Relaxed structures from a DFT study of Al at the coincidence interface of Mo(110) with TiN(001)

They can include metastable forms and reference structures, such as a clean host or a free molecule. Learned potentials proposed many of the starting structures, and made any amorphous part.

A slab (AlMo69N40Ti40), relaxed in r2SCAN with the first 32 atoms held:
150
Lattice="8.1857 0 0 1.819 10.29 0 0 0 33.25" pbc="T T F"
N 4.089 0.005 12.863
N 6.086 2.062 12.922
N 3.911 8.238 12.922
N 8.182 0.005 13.041
Ti 6.168 0.064 13.035
Ti 4.034 2.011 12.991
Ti 6.02 4.098 13.034
Ti 3.977 6.202 13.034
Ti 5.963 8.289 12.991
Ti 3.829 10.236 13.035
N 2.019 2.01 13.082
Ti 8.172 2.113 13.133
N 4.009 4.092 13.115
N 8.086 4.113 13.121
Ti 1.993 4.152 13.093
Ti 8.005 6.148 13.093
N 1.911 6.187 13.121
N 5.988 6.208 13.115
Ti 1.825 8.187 13.133
N 7.979 8.29 13.082
Mo 4.084 3.924 15.32
Mo 5.913 6.376 15.32
Mo 2.296 1.404 15.428
Mo 7.701 8.896 15.428
Mo 7.676 1.217 15.636
Mo 5.024 1.285 15.592
Mo 6.889 3.854 15.612
Mo 3.108 6.446 15.612
Mo 4.973 9.015 15.592
Mo 2.321 9.083 15.636
Mo 1.295 3.851 15.683
Mo 8.702 6.449 15.683
N 2.042 0.005 6.498
N 6.136 0.005 6.498
N 4.043 2.067 6.505
N 8.138 2.067 6.509
N 1.952 4.123 6.532
N 6.045 4.124 6.524
N 3.952 6.176 6.524
N 8.045 6.177 6.532
N 1.859 8.233 6.509
N 5.954 8.233 6.505
Ti 4.089 0.005 6.669
Ti 8.182 0.005 6.69
Ti 1.997 2.068 6.703
Ti 6.091 2.07 6.686
Ti 3.998 4.125 6.713
Ti 8.091 4.125 6.714
Ti 1.906 6.175 6.715
Ti 5.999 6.175 6.713
Ti 3.906 8.23 6.686
Ti 8 8.232 6.703
Ti 2.038 0.005 8.713
N 4.089 0.005 8.677
Ti 6.14 0.005 8.713
N 8.182 0.005 8.716
N 1.997 2.065 8.735
Ti 4.042 2.066 8.722
N 6.092 2.065 8.701
Ti 8.14 2.064 8.722
Ti 1.953 4.121 8.746
Ti 6.044 4.125 8.739
N 8.092 4.122 8.747
N 1.906 6.178 8.747
Ti 3.953 6.175 8.739
Ti 8.045 6.179 8.747
Ti 1.857 8.236 8.722
N 3.905 8.235 8.701
Ti 5.955 8.234 8.722
N 8.001 8.235 8.735
N 3.998 4.122 8.752
N 6 6.178 8.752
Ti 4.089 0.005 10.83
Ti 6.102 2.06 10.843
Ti 3.895 8.24 10.843
N 2.038 0.005 10.872
N 6.14 0.005 10.872
Ti 8.182 0.005 10.861
Ti 1.989 2.057 10.88
N 4.042 2.064 10.872
N 8.141 2.062 10.905
N 1.951 4.12 10.932
Ti 3.995 4.117 10.91
N 6.046 4.124 10.903
Ti 8.098 4.114 10.886
Ti 1.9 6.186 10.885
N 3.951 6.176 10.903
Ti 6.003 6.183 10.908
N 8.047 6.18 10.932
N 1.856 8.238 10.905
N 5.956 8.236 10.872
Ti 8.008 8.243 10.88
Mo 4.093 0.006 17.672
Mo 3.177 2.604 17.735
Mo 5.884 2.582 17.715
Mo 5.001 5.151 17.71
Mo 4.12 7.72 17.715
Mo 6.822 7.699 17.729
Mo 1.369 0.046 17.773
Mo 0.461 2.552 17.784
Mo 2.305 5.143 17.77
Mo 7.7 5.155 17.769
Mo 9.539 7.748 17.79
Mo 8.634 10.256 17.779
Mo 2.3 1.29 19.969
Mo 4.999 1.292 19.978
Mo 7.718 1.293 19.986
Mo 1.355 3.867 19.992
Mo 4.109 3.86 19.972
Mo 6.816 3.862 19.97
Mo 3.188 6.431 19.967
Mo 5.91 6.434 19.973
Mo 8.644 6.443 19.979
Mo 2.292 9.007 19.987
Mo 4.999 9.011 19.973
Mo 7.707 9.015 19.968
Mo 1.367 0.011 22.211
Mo 4.103 0.009 22.241
Mo 6.827 0.005 22.198
Mo 0.464 2.577 22.207
Mo 3.175 2.578 22.2
Mo 5.902 2.575 22.225
Mo 5 5.146 22.208
Mo 7.719 5.136 22.214
Mo 2.287 5.152 22.188
Mo 4.111 7.734 22.202
Mo 6.821 7.73 22.198
Mo 9.547 7.72 22.181
Mo 5.006 1.3 24.429
Mo 7.709 1.322 24.427
Mo 4.112 3.846 24.449
Mo 1.365 3.864 24.416
Mo 5.913 6.441 24.425
Mo 8.634 6.423 24.398
Mo 3.169 6.463 24.446
Mo 2.285 9.015 24.392
Mo 2.286 1.276 24.466
Mo 6.817 3.863 24.473
Mo 5.016 9.026 24.462
Mo 7.749 9.008 24.462
Mo 6.875 0.073 26.432
Mo 5.01 5.175 26.521
Mo 7.77 5.285 26.512
Mo 4.131 7.63 26.509
Mo 6.79 7.694 26.483
Mo 2.991 10.227 26.517
Mo 0.588 2.61 26.58
Mo 2.97 2.667 26.605
Mo 2.343 5.095 26.554
Al 1.373 7.748 26.715

A slab (AlMo70N40Ti40), relaxed in r2SCAN with the first 32 atoms held:
151
Lattice="8.1857 0 0 1.819 10.29 0 0 0 33.25" pbc="T T F"
N 4.089 0.005 12.863
N 6.086 2.062 12.922
N 3.911 8.238 12.922
N 8.182 0.005 13.041
Ti 6.168 0.064 13.035
Ti 4.034 2.011 12.991
Ti 6.02 4.098 13.034
Ti 3.977 6.202 13.034
Ti 5.963 8.289 12.991
Ti 3.829 10.236 13.035
N 2.019 2.01 13.082
Ti 8.172 2.113 13.133
N 4.009 4.092 13.115
N 8.086 4.113 13.121
Ti 1.993 4.152 13.093
Ti 8.005 6.148 13.093
N 1.911 6.187 13.121
N 5.988 6.208 13.115
Ti 1.825 8.187 13.133
N 7.979 8.29 13.082
Mo 4.084 3.924 15.32
Mo 5.913 6.376 15.32
Mo 2.296 1.404 15.428
Mo 7.701 8.896 15.428
Mo 7.676 1.217 15.636
Mo 5.024 1.285 15.592
Mo 6.889 3.854 15.612
Mo 3.108 6.446 15.612
Mo 4.973 9.015 15.592
Mo 2.321 9.083 15.636
Mo 1.295 3.851 15.683
Mo 8.702 6.449 15.683
Al 5.959 8.211 4.628
N 2.031 0.021 6.54
N 6.143 0.016 6.536
N 4.043 2.07 6.506
N 8.138 2.064 6.52
N 1.953 4.122 6.542
N 6.047 4.118 6.52
N 1.86 8.232 6.498
Ti 4.084 0.049 6.608
Ti 6.009 6.131 6.634
N 3.945 6.163 6.563
N 8.058 6.16 6.579
Ti 3.862 8.234 6.627
N 5.954 8.233 6.565
Ti 8.044 8.223 6.635
Ti 8.181 0.012 6.694
Ti 1.991 2.069 6.706
Ti 6.098 2.07 6.69
Ti 3.994 4.122 6.715
Ti 8.098 4.12 6.718
Ti 1.909 6.165 6.72
Ti 5.954 8.235 8.633
Ti 2.044 0 8.719
N 4.09 0.003 8.659
Ti 6.133 0 8.714
N 8.181 0.005 8.718
N 1.997 2.064 8.737
Ti 4.045 2.064 8.729
N 6.092 2.063 8.706
Ti 8.137 2.064 8.733
Ti 6.041 4.124 8.742
N 8.092 4.122 8.749
N 1.906 6.176 8.749
Ti 3.962 6.18 8.739
N 6.001 6.181 8.724
Ti 1.858 8.235 8.729
N 3.909 8.234 8.682
N 7.996 8.234 8.711
Ti 1.956 4.12 8.758
N 3.998 4.124 8.754
Ti 8.038 6.182 8.756
Ti 6.104 2.057 10.842
Ti 5.909 10.289 10.839
N 2.039 0.003 10.875
N 6.139 0.003 10.875
Ti 1.988 2.054 10.878
N 4.042 2.06 10.872
N 8.141 2.061 10.908
N 1.95 4.12 10.934
Ti 3.995 4.118 10.901
N 6.046 4.128 10.9
Ti 8.097 4.116 10.882
Ti 1.9 6.19 10.875
N 3.953 6.176 10.906
Ti 6.003 6.191 10.937
N 8.046 6.181 10.937
N 1.856 8.237 10.899
Ti 3.896 8.241 10.852
N 5.957 8.235 10.859
Ti 8.006 8.242 10.902
Ti 10.001 10.289 10.857
Mo 4.087 0.007 17.676
Mo 3.175 2.602 17.726
Mo 5.877 2.582 17.711
Mo 4.997 5.152 17.71
Mo 4.116 7.723 17.712
Mo 6.819 7.703 17.726
Mo 1.365 0.047 17.778
Mo 0.458 2.554 17.788
Mo 2.301 5.146 17.767
Mo 7.691 5.16 17.767
Mo 9.535 7.752 17.788
Mo 8.628 10.257 17.778
Mo 2.29 1.286 19.976
Mo 4.99 1.299 19.978
Mo 7.703 1.294 19.985
Mo 1.353 3.861 19.975
Mo 4.098 3.864 19.971
Mo 6.813 3.87 19.972
Mo 3.176 6.44 19.972
Mo 5.892 6.445 19.971
Mo 8.636 6.448 19.974
Mo 2.286 9.015 19.986
Mo 4.999 9.011 19.977
Mo 7.699 9.024 19.976
Mo 1.35 0.017 22.209
Mo 4.084 0.011 22.249
Mo 6.817 0.007 22.209
Mo 0.456 2.584 22.198
Mo 3.17 2.591 22.209
Mo 5.878 2.563 22.21
Mo 7.713 5.145 22.183
Mo 2.272 5.168 22.183
Mo 4.993 5.157 22.194
Mo 6.817 7.722 22.209
Mo 9.53 7.729 22.198
Mo 4.108 7.75 22.21
Mo 2.276 1.28 24.448
Mo 7.686 1.321 24.427
Mo 1.333 3.874 24.417
Mo 4.099 3.863 24.436
Mo 6.818 3.883 24.382
Mo 3.166 6.432 24.382
Mo 8.651 6.441 24.418
Mo 5.885 6.451 24.436
Mo 2.299 8.994 24.428
Mo 7.708 9.036 24.447
Mo 4.984 1.321 24.472
Mo 4.999 8.995 24.472
Mo 3.036 2.586 26.509
Mo 8.603 2.624 26.514
Mo 1.381 7.694 26.514
Mo 6.948 7.731 26.509
Mo 1.157 0.117 26.578
Mo 2.325 5.098 26.559
Mo 7.658 5.219 26.559
Mo 8.824 10.201 26.576
Mo 5.4 4.027 26.749
Mo 4.581 6.296 26.748

A slab (AlMo69N40Ti40), relaxed in r2SCAN with the first 32 atoms held:
150
Lattice="8.1857 0 0 1.819 10.29 0 0 0 33.25" pbc="T T F"
N 4.089 0.005 12.863
N 6.086 2.062 12.922
N 3.911 8.238 12.922
N 8.182 0.005 13.041
Ti 6.168 0.064 13.035
Ti 4.034 2.011 12.991
Ti 6.02 4.098 13.034
Ti 3.977 6.202 13.034
Ti 5.963 8.289 12.991
Ti 3.829 10.236 13.035
N 2.019 2.01 13.082
Ti 8.172 2.113 13.133
N 4.009 4.092 13.115
N 8.086 4.113 13.121
Ti 1.993 4.152 13.093
Ti 8.005 6.148 13.093
N 1.911 6.187 13.121
N 5.988 6.208 13.115
Ti 1.825 8.187 13.133
N 7.979 8.29 13.082
Mo 4.084 3.924 15.32
Mo 5.913 6.376 15.32
Mo 2.296 1.404 15.428
Mo 7.701 8.896 15.428
Mo 7.676 1.217 15.636
Mo 5.024 1.285 15.592
Mo 6.889 3.854 15.612
Mo 3.108 6.446 15.612
Mo 4.973 9.015 15.592
Mo 2.321 9.083 15.636
Mo 1.295 3.851 15.683
Mo 8.702 6.449 15.683
N 2.042 0.005 6.498
N 6.136 0.005 6.498
N 4.043 2.067 6.505
N 8.138 2.067 6.509
N 1.952 4.123 6.532
N 6.045 4.124 6.524
N 3.953 6.176 6.524
N 8.045 6.177 6.532
N 1.859 8.233 6.509
N 5.954 8.233 6.505
Ti 4.089 0.005 6.669
Ti 8.182 0.005 6.69
Ti 1.997 2.068 6.703
Ti 6.091 2.07 6.685
Ti 3.998 4.124 6.712
Ti 8.091 4.125 6.714
Ti 1.906 6.175 6.714
Ti 5.999 6.176 6.712
Ti 3.906 8.231 6.685
Ti 8 8.232 6.703
Ti 2.038 0.005 8.713
N 4.089 0.005 8.676
Ti 6.14 0.005 8.713
N 8.182 0.005 8.716
N 1.997 2.065 8.735
Ti 4.042 2.066 8.722
N 6.092 2.065 8.701
Ti 8.14 2.064 8.722
Ti 1.952 4.121 8.746
Ti 6.044 4.125 8.739
N 8.092 4.122 8.747
N 1.906 6.178 8.746
Ti 3.953 6.175 8.739
Ti 8.045 6.179 8.747
Ti 1.857 8.236 8.722
N 3.906 8.235 8.701
Ti 5.955 8.234 8.722
N 8.001 8.235 8.735
N 3.998 4.122 8.752
N 6 6.178 8.751
Ti 4.089 0.005 10.83
Ti 6.102 2.06 10.843
Ti 3.895 8.24 10.843
N 2.038 0.005 10.872
N 6.14 0.005 10.872
Ti 8.182 0.005 10.861
Ti 1.989 2.057 10.879
N 4.042 2.064 10.872
N 8.141 2.062 10.905
N 1.95 4.12 10.932
Ti 3.994 4.117 10.909
N 6.047 4.125 10.903
Ti 8.098 4.113 10.886
Ti 1.9 6.187 10.885
N 3.951 6.176 10.903
Ti 6.003 6.183 10.908
N 8.047 6.18 10.932
N 1.856 8.238 10.904
N 5.956 8.236 10.872
Ti 8.008 8.243 10.879
Mo 4.088 0.005 17.672
Mo 3.172 2.602 17.733
Mo 5.877 2.581 17.711
Mo 4.999 5.149 17.712
Mo 4.114 7.72 17.713
Mo 6.816 7.702 17.729
Mo 1.365 0.044 17.782
Mo 0.454 2.551 17.787
Mo 2.303 5.143 17.771
Mo 7.697 5.157 17.771
Mo 9.535 7.749 17.787
Mo 8.627 10.253 17.778
Mo 2.293 1.285 19.977
Mo 4.99 1.296 19.976
Mo 7.706 1.299 19.987
Mo 1.356 3.861 19.979
Mo 4.104 3.86 19.972
Mo 6.807 3.871 19.983
Mo 3.179 6.437 19.964
Mo 5.896 6.441 19.966
Mo 8.636 6.444 19.972
Mo 2.286 9.015 19.983
Mo 5.002 9.009 19.979
Mo 7.707 9.017 19.985
Mo 1.345 0.013 22.2
Mo 6.805 0.004 22.204
Mo 3.172 2.574 22.209
Mo 5.872 2.554 22.218
Mo 8.633 2.566 22.194
Mo 2.267 5.138 22.161
Mo 7.71 5.126 22.171
Mo 4.974 5.166 22.22
Mo 1.372 7.703 22.216
Mo 6.826 7.715 22.201
Mo 4.118 7.755 22.186
Mo 4.083 0.01 22.256
Mo 7.686 1.311 24.417
Mo 1.355 3.876 24.409
Mo 6.833 3.868 24.396
Mo 5.946 6.448 24.408
Mo 8.663 6.421 24.399
Al 3.191 6.472 24.376
Mo 2.273 9.043 24.391
Mo 7.71 9.021 24.447
Mo 2.279 1.28 24.454
Mo 4.986 1.307 24.476
Mo 4.104 3.873 24.467
Mo 4.984 8.96 24.468
Mo 1.431 7.62 26.436
Mo 2.987 2.53 26.541
Mo 8.593 2.592 26.546
Mo 6.973 7.674 26.5
Mo 1.126 0.113 26.584
Mo 2.272 5.021 26.569
Mo 7.666 5.158 26.577
Mo 8.8 10.153 26.582
Mo 5.401 3.906 26.749
Mo 4.583 6.153 26.656

A slab (AlMo69N40Ti40), relaxed in r2SCAN with the first 32 atoms held:
150
Lattice="8.1857 0 0 1.819 10.29 0 0 0 33.25" pbc="T T F"
N 4.089 0.005 12.863
N 6.086 2.062 12.922
N 3.911 8.238 12.922
N 8.182 0.005 13.041
Ti 6.168 0.064 13.035
Ti 4.034 2.011 12.991
Ti 6.02 4.098 13.034
Ti 3.977 6.202 13.034
Ti 5.963 8.289 12.991
Ti 3.829 10.236 13.035
N 2.019 2.01 13.082
Ti 8.172 2.113 13.133
N 4.009 4.092 13.115
N 8.086 4.113 13.121
Ti 1.993 4.152 13.093
Ti 8.005 6.148 13.093
N 1.911 6.187 13.121
N 5.988 6.208 13.115
Ti 1.825 8.187 13.133
N 7.979 8.29 13.082
Mo 4.084 3.924 15.32
Mo 5.913 6.376 15.32
Mo 2.296 1.404 15.428
Mo 7.701 8.896 15.428
Mo 7.676 1.217 15.636
Mo 5.024 1.285 15.592
Mo 6.889 3.854 15.612
Mo 3.108 6.446 15.612
Mo 4.973 9.015 15.592
Mo 2.321 9.083 15.636
Mo 1.295 3.851 15.683
Mo 8.702 6.449 15.683
N 2.042 0.005 6.499
N 6.136 0.005 6.499
N 4.044 2.067 6.506
N 8.138 2.067 6.51
N 1.952 4.123 6.533
N 6.045 4.124 6.525
N 3.952 6.176 6.524
N 8.045 6.177 6.533
N 1.859 8.233 6.51
N 5.954 8.234 6.506
Ti 4.089 0.005 6.67
Ti 8.182 0.005 6.691
Ti 1.997 2.068 6.703
Ti 6.091 2.07 6.686
Ti 3.998 4.125 6.713
Ti 8.091 4.125 6.715
Ti 1.906 6.175 6.715
Ti 5.999 6.176 6.713
Ti 3.906 8.231 6.686
Ti 8 8.232 6.703
Ti 2.038 0.005 8.714
N 4.089 0.005 8.677
Ti 6.14 0.006 8.714
N 8.182 0.005 8.716
N 1.997 2.065 8.736
Ti 4.042 2.066 8.723
N 6.092 2.065 8.701
Ti 8.14 2.064 8.723
Ti 1.952 4.121 8.747
Ti 6.044 4.125 8.74
N 8.092 4.122 8.747
N 1.906 6.178 8.747
Ti 3.953 6.175 8.739
Ti 8.045 6.179 8.747
Ti 1.857 8.236 8.722
N 3.905 8.235 8.701
Ti 5.955 8.235 8.723
N 8.001 8.235 8.736
N 3.998 4.122 8.752
N 6 6.178 8.752
Ti 4.089 0.005 10.831
Ti 6.102 2.06 10.843
Ti 3.895 8.241 10.843
N 2.038 0.005 10.872
N 6.14 0.005 10.872
Ti 8.182 0.005 10.861
Ti 1.989 2.057 10.88
N 4.042 2.064 10.872
N 8.141 2.062 10.905
N 1.95 4.12 10.932
Ti 3.994 4.117 10.909
N 6.046 4.125 10.904
Ti 8.098 4.114 10.885
Ti 1.9 6.187 10.885
N 3.951 6.176 10.903
Ti 6.003 6.183 10.909
N 8.047 6.18 10.932
N 1.856 8.238 10.904
N 5.956 8.236 10.872
Ti 8.008 8.243 10.88
Mo 4.085 0.005 17.677
Mo 3.176 2.603 17.728
Mo 5.878 2.581 17.712
Mo 5 5.15 17.714
Mo 4.113 7.718 17.713
Mo 6.818 7.698 17.724
Mo 1.365 0.045 17.776
Mo 0.457 2.551 17.787
Mo 2.3 5.142 17.774
Mo 7.695 5.155 17.766
Mo 9.535 7.748 17.788
Mo 8.629 10.255 17.781
Mo 2.283 1.288 19.976
Mo 4.991 1.294 19.98
Mo 7.708 1.292 19.989
Mo 1.356 3.867 19.984
Mo 4.098 3.851 19.974
Mo 6.815 3.861 19.979
Mo 3.182 6.43 19.966
Mo 5.894 6.433 19.968
Mo 8.635 6.443 19.978
Mo 2.287 9.002 19.983
Mo 4.999 9.003 19.971
Mo 7.703 9.013 19.971
Mo 1.363 0.008 22.205
Mo 4.09 0.023 22.219
Mo 0.454 2.572 22.212
Mo 3.17 2.58 22.214
Mo 5.884 2.563 22.235
Mo 2.272 5.147 22.193
Mo 4.993 5.143 22.205
Mo 7.706 5.132 22.209
Mo 4.093 7.737 22.216
Mo 6.819 7.718 22.198
Mo 9.54 7.713 22.192
Mo 8.649 10.287 22.187
Mo 5.038 1.269 24.445
Mo 7.72 1.323 24.401
Mo 1.344 3.868 24.429
Mo 3.191 6.421 24.432
Mo 5.91 6.432 24.438
Mo 8.648 6.433 24.438
Mo 4.987 9.012 24.442
Mo 7.681 9.009 24.387
Mo 2.299 1.261 24.456
Mo 4.09 3.842 24.467
Mo 6.804 3.886 24.463
Mo 2.244 9.032 24.466
Mo 0.525 2.535 26.54
Mo 5.003 5.205 26.537
Mo 7.734 5.235 26.522
Mo 1.389 7.71 26.524
Mo 4.11 7.666 26.52
Mo 6.85 7.738 26.51
Mo 3.184 10.263 26.497
Al 8.652 10.273 26.549
Mo 2.955 2.67 26.584
Mo 2.289 5.109 26.588
